Relaxed structures: In0.25Al0.25Ga0.5P/Al0.9375Ga0.0625As0.125P0.875 on GaP(001)

Each layer is strained to the substrate's lattice, and an alloy is one quasirandom cell.

Bulk In0.25Al0.25Ga0.5P, strained in its (001) plane (4 Al, 8 Ga, 4 In and 16 P atoms), relaxed in r2SCAN+rVV10:
32
Lattice="7.6863 0 0 0 7.6863 0 0 0 11.3312" pbc="T T T"
Ga 3.856 0.017 0.684
In 7.659 0.008 0.689
Ga 3.857 3.829 0.678
Ga 7.67 3.823 0.67
P 1.932 3.754 2.005
P 2.025 0.094 2.098
P 5.748 3.842 2.089
P 5.645 7.682 2.189
Ga 1.981 1.947 3.503
Al 5.716 1.941 3.508
In 1.98 5.742 3.517
Al 5.701 5.741 3.516
P 0.009 1.924 4.765
P 7.586 5.763 4.862
P 3.846 1.936 4.982
P 3.939 5.756 5.082
Al 3.854 0.023 6.414
In 7.677 0.026 6.398
Ga 3.854 3.823 6.409
In 7.677 3.817 6.398
P 2.012 0.002 7.885
P 5.672 0.013 7.901
P 2.023 3.841 7.861
P 5.662 3.834 7.877
Ga 1.969 1.936 9.238
Ga 5.724 1.939 9.233
Ga 1.97 5.75 9.239
Al 5.724 5.752 9.236
P 7.677 2.006 10.521
P 0.001 5.67 10.541
P 3.859 1.922 10.644
P 3.848 5.768 10.668

Bulk Al0.9375Ga0.0625As0.125P0.875, strained in its (001) plane (15 Al, 2 As, 1 Ga and 14 P atoms), relaxed in r2SCAN+rVV10:
32
Lattice="7.6863 0 0 0 7.6863 0 0 0 11.0727" pbc="T T T"
Al 3.846 3.847 0.694
Al 7.685 3.885 0.73
Al 7.646 7.643 0.693
Al 3.884 7.683 0.657
P 1.931 3.849 2.087
P 5.757 3.848 2.088
As 1.931 7.681 2.088
P 5.756 7.682 2.09
Al 5.765 1.924 3.463
Al 1.922 1.963 3.498
Al 1.927 5.724 3.505
Ga 5.758 5.763 3.469
P 3.852 1.928 4.856
P 7.678 1.928 4.856
P 3.85 5.759 4.855
P 7.677 5.759 4.856
Al 7.684 0 6.227
Al 3.851 3.849 6.227
Al 7.678 3.843 6.235
Al 3.844 7.68 6.219
P 1.927 3.853 7.599
P 5.758 3.851 7.601
P 1.927 7.677 7.599
P 5.758 7.677 7.6
Al 1.962 1.922 8.959
Al 5.724 1.927 8.951
Al 1.924 5.765 8.995
Al 5.762 5.758 8.987
P 3.85 1.93 10.372
As 7.68 1.93 10.371
P 3.849 5.756 10.369
P 7.68 5.755 10.367

A superlattice of the two layers (28 Al, 3 As, 14 Ga, 6 In and 45 P atoms), relaxed in r2SCAN:
96
Lattice="7.6863 0 0 0 7.6863 0 0 0 33.6077" pbc="T T T"
Ga 3.863 0.024 0.656
In 7.653 0.016 0.703
Ga 3.872 3.82 0.673
Ga 7.649 3.822 0.705
P 1.94 3.754 2.003
P 2.037 0.098 2.087
P 5.736 3.839 2.117
P 5.633 7.685 2.191
Ga 1.987 1.946 3.503
Al 5.714 1.935 3.524
In 1.987 5.746 3.514
Al 5.697 5.747 3.527
P 0.014 1.922 4.772
P 7.59 5.766 4.864
P 3.846 1.932 4.994
P 3.937 5.758 5.091
Al 3.855 0.021 6.425
In 7.68 0.025 6.409
Ga 3.857 3.822 6.416
In 7.68 3.819 6.407
P 2.019 0.002 7.897
P 5.67 0.013 7.913
P 2.03 3.841 7.872
P 5.661 3.835 7.889
Ga 5.72 1.939 9.249
Ga 1.979 1.935 9.251
Ga 1.982 5.75 9.253
Al 5.72 5.753 9.251
P 7.682 2.005 10.52
P 0.006 5.67 10.537
P 3.86 1.919 10.677
P 3.85 5.77 10.701
In 7.666 0.006 12.014
Ga 3.855 3.829 12.047
Ga 7.679 3.823 11.991
Ga 3.859 0.018 12.065
P 1.91 3.756 13.362
P 5.78 3.843 13.42
P 2.003 0.092 13.462
P 5.68 7.681 13.543
Al 5.756 1.953 14.845
Ga 1.935 1.948 14.864
In 1.934 5.741 14.884
Al 5.752 5.729 14.856
P 7.677 1.938 16.226
P 3.857 1.958 16.253
P 7.576 5.751 16.326
P 3.955 5.735 16.353
Al 3.902 0.025 17.622
Al 7.627 0.023 17.618
Al 3.861 3.823 17.702
Al 7.666 3.822 17.667
As 1.919 0.007 19.015
P 1.911 3.837 19.036
P 5.767 0.029 19.058
P 5.773 3.817 19.076
Al 1.915 5.73 20.435
Ga 5.771 5.768 20.412
Al 5.767 1.921 20.463
Al 1.917 1.957 20.454
P 0.001 1.926 21.831
P 3.839 1.927 21.824
P 3.846 5.76 21.788
P 7.683 5.762 21.81
Al 7.681 3.848 23.196
Al 3.845 3.857 23.179
Al 0 7.682 23.188
Al 3.84 7.673 23.172
P 1.927 3.856 24.56
P 5.755 3.854 24.557
P 1.926 7.673 24.555
P 5.756 7.675 24.552
Al 1.958 1.918 25.914
Al 5.724 1.924 25.906
Al 5.762 5.762 25.943
Al 1.92 5.768 25.951
P 3.846 1.919 27.323
As 7.678 1.925 27.333
P 3.845 5.767 27.317
P 7.68 5.758 27.324
Al 3.84 3.849 28.691
Al 7.646 7.638 28.734
Al 3.876 7.679 28.698
Al -0.001 3.888 28.758
P 1.946 3.853 30.1
P 5.737 3.857 30.084
As 1.926 7.676 30.146
P 5.753 7.667 30.127
Al 5.751 1.94 31.452
Al 1.932 1.982 31.528
Ga 5.736 5.739 31.508
Al 1.939 5.703 31.55
P 7.654 2.022 32.815
P 3.873 1.931 32.872
P 7.67 5.663 32.858
P 3.85 5.755 32.931
